Relaxed point defects in Ba4SiN4 (P-43n)

Each is one defect in a periodic cell, named by the atoms that it adds and removes. Nearby atoms may have rearranged, and its site needn't be the most stable one. Unless it was free, the lattice is the bulk crystal's, which may come from another functional.

N in place of one Si atom (Ba32N33Si7, charge -2, atomic moments summing to 0.6 μB), loosely relaxed in r2SCAN+rVV10:
72
Lattice="11.1182 0 0 0 11.1182 0 0 0 11.1182" pbc="T T T"
Si 8.487 5.517 0.055
N 9.516 0.461 0.512
Ba 7.278 1.837 0.775
N 2.004 4.606 0.936
N 9.594 6.504 1.037
N 4.01 6.675 0.976
Ba 4.009 9.634 1.061
Ba 1.077 1.025 1.227
N 7.443 4.588 1.178
Ba 10.521 3.88 1.578
Ba 6.508 7.121 1.639
N 1.563 9.664 1.64
Ba 1.025 7.148 1.702
Ba 9.525 9.142 1.79
N 4.85 1.131 1.864
Ba 4.488 4.156 1.914
N 6.973 10.11 2.159
Si 5.807 0.065 2.944
Ba 9.26 0.651 3.675
Ba 7.233 3.757 3.813
Ba 3.739 7.438 3.766
N 4.626 10.121 3.858
N 0.793 1.828 4.009
Ba 9.24 6.354 3.953
N 6.668 1.113 4.071
Ba 1.697 4.565 4.107
Ba 1.429 10.273 4.15
N 6.488 6.516 4.318
Ba 3.857 1.669 4.473
N 9.834 3.715 4.484
N 10.062 9.116 4.523
N 4.339 4.627 4.686
N 1.071 7.141 4.656
Ba 6.946 9.171 4.837
Si 10.969 2.581 5.311
Si 5.528 5.664 5.543
Si 11.073 8.094 5.642
N 10.03 1.446 6.294
N 0.974 3.486 6.456
N 4.674 6.898 6.51
Ba 3.936 9.511 6.489
Ba 7.109 1.789 6.585
N 6.565 4.64 6.595
N 9.937 7.113 6.603
N 0.935 9.05 6.826
Ba 9.474 4.581 7.046
Ba 9.496 10.151 7.131
N 4.488 1.087 7.198
Ba 2.01 6.505 7.152
Ba 1.621 0.906 7.316
Ba 3.857 3.687 7.272
Ba 7.351 7.278 7.496
N 6.432 9.981 7.641
Si 5.376 0.116 8.417
Ba 9.721 1.756 9.271
N 6.415 1.232 9.378
Ba 0.966 4.13 9.44
Ba 6.464 4.204 9.359
Ba 4.708 7.498 9.359
N 4.204 10.35 9.421
Ba 10.326 7.316 9.477
N 1.278 1.613 9.713
N 3.854 4.76 9.816
Ba 1.533 9.696 9.772
N 9.834 10.143 9.757
N 9.372 4.362 10.146
N 7.547 6.64 10.097
N 1.934 6.885 10.087
Ba 7.252 9.947 10.4
Ba 3.831 1.831 10.493
N 10.343 10.723 10.905
Si 2.952 5.732 10.997

N in place of one Si atom (Ba32N33Si7, charge -6, atomic moments summing to 0.5 μB), relaxed in r2SCAN+rVV10:
72
Lattice="11.1182 0 0 0 11.1182 0 0 0 11.1182" pbc="T T T"
Si 2.945 5.606 0.002
N 10.37 0.204 0.135
Ba 7.262 1.302 0.653
Ba 3.902 9.411 0.794
N 7.28 4.401 0.899
N 1.997 4.5 1.031
N 4 6.557 1.056
N 9.177 6.579 1.063
N 9.797 0.936 1.257
Ba 1.361 1.336 1.265
Ba 10.398 3.988 1.45
Ba 0.837 7.138 1.508
N 1.527 9.71 1.568
Ba 4.635 3.883 1.734
Ba 9.716 9.421 1.694
N 4.572 0.935 1.778
Ba 6.516 7.106 1.82
N 6.677 9.972 1.776
Si 5.628 11.012 2.773
Ba 7.414 3.866 3.6
Ba 3.654 7.318 3.744
N 6.652 0.986 3.771
N 4.611 9.918 3.8
Ba 9.492 0.941 3.885
Ba 1.729 4.486 3.975
Ba 9.649 6.526 4.011
Ba 1.59 10.259 3.966
Ba 4.009 1.659 4.49
N 4.524 4.407 4.459
N 6.617 6.438 4.468
N 1.091 1.925 4.616
N 9.892 3.701 4.581
Ba 7.197 9.255 4.632
N 1.04 7.548 4.76
N 10.074 9.573 4.782
Si 5.502 5.482 5.485
Si 11.064 2.826 5.652
Si 11.002 8.485 5.828
Ba 7.117 1.904 6.359
N 4.414 6.575 6.407
Ba 3.922 9.361 6.466
N 0.889 3.993 6.622
N 6.437 4.509 6.645
N 10.109 1.781 6.723
N 9.835 7.395 6.654
N 4.589 0.999 7.126
Ba 9.317 4.72 7.139
N 0.825 9.259 7.103
Ba 1.583 0.728 7.157
Ba 3.695 3.665 7.239
Ba 1.736 6.525 7.154
N 6.539 9.864 7.213
Ba 7.261 7.241 7.274
Ba 9.271 10.424 7.466
Si 5.637 11.077 8.173
N 6.792 1.013 8.994
Ba 4.575 7.177 9.23
N 4.601 10.135 9.285
Ba 6.41 3.956 9.369
Ba 9.704 1.914 9.476
Ba 1.067 3.941 9.511
N 1.636 1.423 9.636
Ba 10.369 7.178 9.583
N 3.866 4.602 9.927
Ba 1.121 9.899 9.922
N 9.392 4.63 10.007
N 7.285 6.57 9.953
Ba 4.046 1.541 10.216
N 1.95 6.741 10.15
Ba 7.188 9.384 10.275
N 9.469 10.55 10.393
Si 8.279 5.545 11.046

Ba in place of one N atom (Ba33N31Si8, charge +1, atomic moments summing to 1 μB), loosely relaxed in r2SCAN+rVV10:
72
Lattice="11.1182 0 0 0 11.1182 0 0 0 11.1182" pbc="T T T"
Si 2.621 5.583 0.087
Si 8.254 5.62 0.087
Ba 7.332 1.554 0.76
Ba 3.813 9.548 0.807
N 10.063 0.982 0.945
N 1.509 4.538 0.962
N 9.227 6.773 1.056
N 1.176 10.207 1.058
N 7.333 4.596 1.217
N 3.614 6.554 1.211
Ba 4.725 3.993 1.42
Ba 10.116 3.749 1.521
Ba 0.832 7.556 1.455
N 4.511 1.018 1.711
Ba 1.725 1.768 1.663
N 6.773 10.171 1.68
Ba 6.305 7.209 1.8
Ba 9.362 9.427 1.798
Si 5.607 11.113 2.645
N 4.658 9.804 3.494
N 6.606 1.066 3.717
Ba 1.114 5.13 3.7
Ba 9.514 0.869 3.766
Ba 7.194 3.794 3.765
Ba 3.784 7.312 3.876
Ba 1.634 10.343 3.858
Ba 9.156 6.514 4.016
N 0.793 1.872 4.273
Ba 3.23 2.95 4.302
N 1.091 7.558 4.549
N 10.05 9.434 4.454
N 9.863 3.896 4.554
N 6.528 6.621 4.578
Ba 7.169 9.331 4.626
Ba 4.765 0.586 5.406
Si 11.049 2.878 5.443
Si 11.067 8.489 5.552
Si 5.687 5.639 5.77
N 1.158 3.867 6.301
Ba 7.393 2.011 6.499
N 9.988 7.471 6.58
N 0.972 9.5 6.627
N 10.154 1.923 6.658
N 6.806 4.736 6.795
N 4.587 6.593 6.767
Ba 4.011 9.029 6.891
Ba 1.681 6.399 6.986
N 6.46 10.252 6.976
Ba 9.471 4.824 7.122
Ba 1.52 0.986 7.163
Ba 3.799 3.821 7.404
Ba 9.485 10.336 7.368
Ba 7.334 7.432 7.511
N 4.864 1.466 7.876
Si 5.827 0.07 8.373
N 7.206 0.796 9.194
Ba 1.655 9.377 9.242
N 4.813 10.047 9.325
Ba 9.54 1.844 9.39
Ba 6.499 3.925 9.372
Ba 0.947 3.85 9.545
Ba 4.633 6.967 9.547
Ba 10.253 7.182 9.606
N 1.025 1.008 10.003
N 7.204 6.568 10.127
N 1.774 6.703 10.084
N 10.284 9.868 10.141
Ba 3.731 1.405 10.191
N 3.669 4.483 10.168
N 9.229 4.495 10.16
Ba 7.398 9.487 10.362
Si 0.053 11.077 11.107

Ba in place of one N atom (Ba33N31Si8, charge +5), relaxed in r2SCAN+rVV10:
72
Lattice="11.1182 0 0 0 11.1182 0 0 0 11.1182" pbc="T T T"
Si 10.968 11.107 0.023
Ba 7.243 1.581 0.801
N 1.903 4.191 0.826
N 9.551 6.52 0.974
Ba 3.888 9.624 1.027
N 0.941 10.045 1.03
N 9.958 0.95 1.108
N 7.454 4.554 1.145
N 3.704 6.418 1.218
Ba 0.992 7.293 1.433
Ba 10.2 3.675 1.524
Ba 9.366 9.105 1.605
N 4.542 1.03 1.738
Ba 1.735 1.554 1.742
Ba 6.392 6.974 1.741
Ba 4.87 3.941 1.779
N 6.864 10.182 2.026
Si 5.607 0.077 2.837
Ba 1.937 4.593 3.387
Ba 9.065 0.466 3.553
N 4.525 10.081 3.712
Ba 9.368 6.448 3.821
N 6.497 1.226 3.853
Ba 7.426 3.781 3.885
Ba 3.684 7.375 3.863
Ba 1.273 10.2 3.927
N 6.719 6.356 4.406
N 10.147 3.869 4.522
N 1.145 1.867 4.597
N 4.312 4.705 4.601
Ba 6.94 9.092 4.631
N 10.022 9.054 4.585
Ba 3.991 1.833 4.671
N 1.127 7.125 4.724
Si 10.801 2.457 5.203
Si 5.549 5.643 5.516
Si 11.101 8.132 5.685
Ba 0.654 5.101 6.2
Ba 4.113 9.745 6.304
N 4.819 6.972 6.45
Ba 7.054 1.555 6.473
N 10.071 1.855 6.608
N 6.336 4.506 6.669
N 10.157 7.012 6.706
N 0.944 9.304 6.681
Ba 8.828 4.592 7.22
Ba 1.507 0.784 7.321
Ba 3.936 3.858 7.343
Ba 9.541 10.217 7.256
N 4.467 1.169 7.408
Ba 7.259 7.464 7.417
N 6.544 10.12 7.399
Ba 2.45 7.246 7.471
Si 5.484 0.053 8.451
Ba 9.358 1.74 9.32
N 6.566 1.065 9.413
N 4.402 10.133 9.401
Ba 6.45 3.923 9.506
Ba 10.323 7.316 9.479
Ba 0.829 3.88 9.633
Ba 1.776 9.54 9.603
Ba 4.887 7.138 9.675
N 3.999 4.572 10.031
N 0.898 1.051 10.124
N 9.333 4.375 10.059
N 1.868 6.518 10.075
N 7.477 6.603 10.052
N 9.978 10.098 10.058
Ba 3.725 1.69 10.278
Ba 7.273 9.683 10.312
Si 2.88 5.433 11.089
Si 8.456 5.542 11.109

Ba in place of one N atom (Ba33N31Si8, charge -3), loosely relaxed in r2SCAN+rVV10:
72
Lattice="11.1182 0 0 0 11.1182 0 0 0 11.1182" pbc="T T T"
Si 8.375 5.578 0.157
Si 2.962 5.842 0.232
Ba 7.108 1.608 0.69
N 9.847 0.997 0.754
Ba 3.736 9.647 0.879
N 7.326 4.559 1.184
N 9.524 6.439 1.174
N 3.947 6.885 1.204
N 0.872 10.157 1.151
N 1.973 4.806 1.395
Ba 1.826 1.633 1.615
Ba 10.263 3.723 1.646
Ba 9.351 9.086 1.585
N 4.54 1.051 1.817
Ba 4.554 3.943 1.76
Ba 6.389 7.231 1.784
Ba 0.844 7.284 1.768
N 6.821 10.191 1.863
Si 5.609 11.097 2.81
Ba 9.223 0.587 3.353
N 4.546 9.94 3.668
Ba 7.061 3.706 3.765
Ba 3.673 7.231 3.832
Ba 1.464 10.232 3.819
N 6.525 1.027 3.915
N 0.746 1.717 4.106
Ba 9.238 6.246 4.061
Ba 1.714 4.514 4.167
N 10.035 9.177 4.201
N 9.61 3.51 4.264
N 6.595 6.713 4.461
N 0.971 7.2 4.541
N 4.542 4.644 4.618
Ba 3.967 1.633 4.716
Ba 7.175 9.287 4.782
Si 10.667 2.461 5.106
Si 10.991 8.293 5.417
Si 5.658 5.736 5.556
Ba 4.138 9.444 6.334
N 0.928 9.387 6.416
N 10.008 1.678 6.485
Ba 7.132 1.75 6.458
N 9.849 7.474 6.51
N 6.76 4.709 6.557
N 4.674 6.734 6.648
Ba 1.198 3.822 7.147
Ba 9.344 4.591 7.065
Ba 1.488 0.815 7.17
Ba 4.208 3.895 7.235
Ba 1.794 6.854 7.158
N 4.504 0.897 7.301
N 6.665 9.976 7.432
Ba 9.593 10.207 7.356
Ba 7.403 7.312 7.51
Si 5.607 11.084 8.345
N 6.666 1.137 9.218
Ba 9.53 1.925 9.341
Ba 4.673 7.233 9.334
Ba 1.717 9.401 9.358
Ba 6.484 4.154 9.534
Ba 10.365 7.054 9.545
N 4.597 10.114 9.46
Ba 3.68 1.597 9.895
N 10.149 9.899 10.01
N 1.045 0.889 10.068
Ba 1.061 4.051 10.104
N 9.228 4.478 10.137
N 3.917 4.7 10.342
N 1.944 6.847 10.296
N 7.453 6.761 10.269
Ba 7.365 9.69 10.268
Si 11.017 11.043 11.072

Ba in place of one N atom (Ba33N31Si8, charge -2, atomic moments summing to 0.5 μB), relaxed in r2SCAN+rVV10:
72
Lattice="11.1182 0 0 0 11.1182 0 0 0 11.1182" pbc="T T T"
Si 8.376 5.595 0.157
Si 2.948 5.838 0.234
Ba 7.111 1.598 0.674
N 9.901 1.069 0.766
Ba 3.734 9.655 0.901
N 9.531 6.47 1.15
N 0.888 10.179 1.126
N 7.347 4.578 1.208
N 3.951 6.876 1.198
N 1.96 4.811 1.412
Ba 9.365 9.113 1.53
Ba 1.834 1.657 1.643
Ba 10.228 3.725 1.657
N 4.558 1.059 1.829
Ba 4.592 3.964 1.763
Ba 0.84 7.301 1.77
Ba 6.393 7.262 1.792
N 6.849 10.219 1.849
Si 5.629 11.096 2.816
Ba 9.226 0.581 3.344
N 4.574 9.91 3.641
Ba 7.067 3.697 3.767
Ba 3.682 7.214 3.829
Ba 1.447 10.231 3.826
N 6.53 1.008 3.948
Ba 9.212 6.244 4.011
N 0.761 1.701 4.126
Ba 1.707 4.505 4.173
N 10.053 9.155 4.164
N 9.611 3.488 4.294
N 6.573 6.702 4.477
N 4.537 4.606 4.63
N 0.968 7.166 4.555
Ba 3.966 1.632 4.713
Ba 7.21 9.282 4.775
Si 10.68 2.44 5.126
Si 10.981 8.27 5.404
Si 5.642 5.709 5.565
Ba 4.147 9.426 6.306
N 0.913 9.367 6.422
Ba 7.169 1.731 6.464
N 10.032 1.652 6.509
N 9.824 7.465 6.487
N 6.747 4.676 6.565
N 4.66 6.7 6.669
Ba 9.345 4.593 7.021
Ba 1.484 0.777 7.194
Ba 1.201 3.886 7.161
Ba 1.803 6.862 7.159
N 4.492 0.896 7.265
Ba 4.205 3.886 7.278
N 6.631 9.962 7.422
Ba 9.576 10.179 7.358
Ba 7.385 7.3 7.5
Si 5.576 11.083 8.327
N 6.638 1.138 9.199
Ba 9.495 1.927 9.323
Ba 4.664 7.232 9.339
Ba 1.719 9.396 9.403
N 4.558 10.128 9.449
Ba 6.49 4.177 9.545
Ba 10.37 7.043 9.55
Ba 3.705 1.615 9.915
N 10.146 9.985 9.989
N 1.073 0.945 10.073
Ba 1.064 4.024 10.117
N 9.222 4.494 10.127
Ba 7.339 9.664 10.23
N 1.936 6.841 10.295
N 7.436 6.769 10.277
N 3.898 4.681 10.356
Si 11.041 11.102 11.064

Si in place of one N atom (Ba32N31Si9, charge +1), loosely relaxed in r2SCAN+rVV10:
72
Lattice="11.1182 0 0 0 11.1182 0 0 0 11.1182" pbc="T T T"
Si 11.077 0.005 0.047
Si 8.408 5.637 0.076
Ba 7.361 1.41 0.82
Ba 3.783 9.521 0.844
N 3.928 6.647 0.856
N 1.855 4.558 0.96
N 0.931 9.948 0.975
N 7.448 4.548 1.142
N 9.415 6.664 1.136
N 10.178 1.069 1.179
Ba 4.685 3.891 1.42
Ba 10.278 3.844 1.539
Ba 0.875 7.209 1.564
N 4.419 0.981 1.682
N 6.633 10.104 1.743
Ba 1.767 1.855 1.784
Ba 6.394 7.012 1.838
Ba 9.321 9.297 1.782
Si 5.517 0.016 2.697
Ba 7.41 3.638 3.607
N 6.533 1.143 3.661
Ba 3.708 7.39 3.655
N 4.507 10.021 3.705
Ba 1.396 10.194 3.719
Ba 9.574 0.871 3.831
Ba 9.278 6.498 4.139
Ba 1.46 4.822 4.15
Si 4.524 4.461 4.411
N 1.11 7.498 4.485
N 0.89 1.703 4.552
N 9.99 3.79 4.585
Ba 3.746 1.381 4.669
N 10.005 9.308 4.676
Ba 7.133 9.62 4.678
N 6.564 7.1 5.027
Si 11.059 2.756 5.624
Si 0.056 8.34 5.644
N 4.056 5.738 5.736
Si 5.84 5.733 5.734
Ba 6.887 1.926 6.393
Ba 4.125 9.269 6.363
N 1.084 3.734 6.621
N 10.001 1.862 6.749
N 10.252 7.187 6.658
N 1.081 9.328 6.722
N 6.603 4.955 7.043
N 4.467 0.865 7.18
Ba 9.403 4.669 7.217
Ba 1.76 6.382 7.203
Ba 1.543 0.829 7.312
Ba 9.576 10.396 7.264
Ba 3.759 3.601 7.38
N 6.653 10.037 7.351
Ba 7.713 7.528 7.457
Si 5.556 11.08 8.278
N 6.522 1.144 9.217
Ba 4.858 7.041 9.339
N 4.494 10.041 9.299
Ba 9.329 1.769 9.357
Ba 1.826 9.386 9.356
Ba 6.512 4.036 9.514
Ba 0.866 3.791 9.595
Ba 10.335 7.405 9.668
N 3.743 4.579 9.875
N 1.804 6.713 10.018
N 1.023 1.011 10.126
N 9.385 4.586 10.123
Ba 3.822 1.455 10.222
N 7.365 6.7 10.217
N 9.877 10.234 10.168
Ba 7.228 9.535 10.276
Si 2.813 5.636 10.997

Si in place of one N atom (Ba32N31Si9, charge +3), loosely relaxed in r2SCAN+rVV10:
72
Lattice="11.1182 0 0 0 11.1182 0 0 0 11.1182" pbc="T T T"
Si 11.029 11.055 0.024
Si 8.479 5.617 0.104
Ba 3.764 9.444 0.747
Ba 7.467 1.333 0.85
N 0.891 9.803 0.83
N 1.877 4.513 1.008
N 3.98 6.547 0.977
N 7.455 4.524 1.118
N 9.52 6.54 1.214
N 10.222 0.938 1.276
Ba 4.74 3.757 1.445
N 4.329 0.899 1.618
Ba 10.318 3.813 1.595
Ba 0.915 7.195 1.582
Ba 1.737 1.826 1.734
Ba 9.26 9.241 1.728
Ba 6.44 7.008 1.791
N 6.545 10.062 1.755
Si 5.446 0.019 2.645
N 6.456 1.219 3.551
Ba 7.484 3.725 3.598
Ba 3.722 7.439 3.612
Ba 1.325 10.237 3.629
N 4.449 10.068 3.742
Ba 9.552 0.829 3.898
Ba 1.515 4.799 4.12
Ba 9.365 6.571 4.128
N 0.863 1.841 4.473
Si 4.558 4.429 4.477
N 9.977 3.923 4.605
N 1.187 7.547 4.551
Ba 7.064 9.567 4.649
Ba 3.753 1.39 4.659
N 10.02 9.314 4.657
N 6.645 6.907 4.928
Si 11.015 2.832 5.599
N 4.06 5.697 5.643
Si 0.093 8.417 5.666
Si 5.845 5.721 5.83
Ba 6.932 1.918 6.38
Ba 3.958 9.294 6.383
N 1.023 3.779 6.649
N 9.931 1.901 6.665
N 10.292 7.299 6.737
N 1.087 9.488 6.663
N 4.414 0.914 7.155
Ba 9.366 4.756 7.222
Ba 1.719 6.339 7.169
N 6.623 10.104 7.228
Ba 1.526 0.944 7.293
N 6.418 5.126 7.292
Ba 9.591 10.425 7.297
Ba 3.863 3.605 7.503
Ba 7.725 7.607 7.478
Si 5.527 11.108 8.203
N 6.481 1.173 9.147
N 4.485 10.023 9.203
Ba 9.388 1.805 9.341
Ba 4.894 6.916 9.331
Ba 1.829 9.388 9.277
Ba 0.875 3.855 9.623
Ba 6.611 3.945 9.614
Ba 10.364 7.446 9.766
N 3.823 4.482 9.992
N 1.945 6.676 10.044
N 0.911 0.969 10.063
N 9.423 4.569 10.129
Ba 3.782 1.398 10.205
Ba 7.117 9.58 10.239
N 9.723 10.25 10.21
N 7.5 6.785 10.29
Si 2.876 5.576 11.082

Si in place of one N atom (Ba32N31Si9, charge -1), relaxed in r2SCAN+rVV10:
72
Lattice="11.1182 0 0 0 11.1182 0 0 0 11.1182" pbc="T T T"
Si 8.515 5.575 0.146
Si 3.038 5.685 0.073
Ba 7.271 1.738 0.718
N 9.867 0.941 0.794
N 9.761 6.48 0.992
Ba 3.769 9.681 0.983
N 0.956 10.084 1.013
N 3.941 6.81 1.1
N 2.13 4.57 1.203
N 7.551 4.687 1.359
Ba 9.414 9.187 1.578
N 4.561 1.117 1.738
Ba 1.819 1.646 1.719
Ba 6.415 7.217 1.678
Ba 0.987 7.276 1.676
Ba 10.235 3.588 1.759
Ba 4.72 4.005 1.826
N 6.845 10.274 1.935
Si 5.596 0.113 2.815
Ba 9.176 0.608 3.532
N 4.523 10.053 3.673
Ba 9.198 6.316 3.779
Ba 3.725 7.26 3.756
N 6.456 1.176 3.933
Ba 7.141 3.776 3.923
Ba 1.321 10.295 3.957
N 0.733 1.783 4.077
Ba 1.689 4.527 4.05
N 10.074 9.06 4.186
N 9.697 3.592 4.467
N 6.485 6.676 4.484
N 0.966 7.019 4.507
N 4.384 4.669 4.661
Ba 7.084 9.278 4.676
Ba 3.881 1.81 4.805
Si 10.767 2.449 5.295
Si 11.022 8.099 5.405
Si 5.526 5.677 5.606
N 9.868 1.288 6.234
Ba 4.063 9.454 6.29
N 9.813 7.317 6.428
Ba 7.126 1.709 6.517
N 0.95 9.136 6.467
N 6.584 4.611 6.597
N 4.646 6.757 6.704
Ba 9.361 4.779 6.928
Si 1.053 3.56 6.951
Ba 1.997 6.642 7.102
Ba 9.576 10.058 7.201
N 4.401 0.975 7.266
Ba 7.321 7.35 7.383
Ba 1.563 0.66 7.495
Ba 4.048 3.88 7.539
N 6.497 9.988 7.485
Si 5.42 0.014 8.362
Ba 9.707 1.898 9.119
N 6.474 1.171 9.285
Ba 6.659 4.146 9.398
Ba 4.86 7.32 9.427
N 4.359 10.188 9.426
Ba 10.278 7.274 9.485
Ba 1.8 9.248 9.488
N 10.228 10.054 9.86
Ba 0.794 4.136 10.045
N 1.961 6.649 10.141
N 1.056 1.084 10.16
Ba 3.767 1.715 10.215
N 9.208 4.356 10.168
N 4.122 4.688 10.211
N 7.571 6.755 10.235
Ba 7.429 9.922 10.225
Si 11.079 11.109 11.037

Si in place of one N atom (Ba32N31Si9, charge +2, atomic moments summing to 0.5 μB), relaxed in r2SCAN+rVV10:
72
Lattice="11.1182 0 0 0 11.1182 0 0 0 11.1182" pbc="T T T"
Si 11.027 11.058 0.025
Si 8.478 5.624 0.104
Ba 7.464 1.329 0.842
Ba 3.754 9.433 0.764
N 0.885 9.798 0.822
N 3.988 6.559 0.948
N 1.874 4.519 1
N 7.455 4.526 1.115
N 9.52 6.551 1.211
N 10.226 0.934 1.286
Ba 4.714 3.769 1.46
N 4.33 0.9 1.627
Ba 10.303 3.808 1.598
Ba 0.918 7.188 1.579
Ba 1.73 1.827 1.725
Ba 9.259 9.252 1.736
N 6.567 10.068 1.728
Ba 6.434 7.002 1.806
Si 5.453 11.116 2.644
N 6.459 1.19 3.568
Ba 7.466 3.716 3.595
Ba 3.717 7.412 3.63
Ba 1.319 10.223 3.617
N 4.461 10.026 3.717
Ba 9.553 0.846 3.889
Ba 1.497 4.815 4.136
Ba 9.367 6.569 4.114
N 0.867 1.832 4.486
Si 4.541 4.429 4.491
N 1.166 7.548 4.54
Ba 3.739 1.383 4.636
N 9.974 3.912 4.615
Ba 7.072 9.569 4.649
N 10.018 9.335 4.67
N 6.686 6.924 4.962
Si 11.021 2.83 5.609
N 4.077 5.731 5.684
Si 0.092 8.42 5.67
Si 5.859 5.726 5.831
Ba 6.913 1.915 6.372
Ba 3.963 9.283 6.367
N 1.037 3.789 6.645
N 9.95 1.9 6.692
N 10.298 7.292 6.738
N 1.091 9.486 6.671
N 4.408 0.896 7.134
Ba 9.358 4.751 7.222
Ba 1.73 6.354 7.181
N 6.627 10.109 7.239
Ba 1.542 0.938 7.3
N 6.458 5.095 7.276
Ba 9.591 10.432 7.293
Ba 3.853 3.618 7.481
Ba 7.725 7.605 7.467
Si 5.516 11.109 8.2
N 6.458 1.182 9.155
N 4.478 10.025 9.208
Ba 9.387 1.808 9.338
Ba 4.906 6.911 9.316
Ba 1.837 9.382 9.285
Ba 0.885 3.841 9.615
Ba 6.597 3.947 9.614
Ba 10.353 7.462 9.755
N 3.827 4.498 9.986
N 1.92 6.686 10.04
N 0.906 0.98 10.068
N 9.435 4.574 10.137
Ba 3.797 1.413 10.214
Ba 7.124 9.566 10.224
N 9.715 10.26 10.216
N 7.491 6.779 10.288
Si 2.873 5.588 11.066
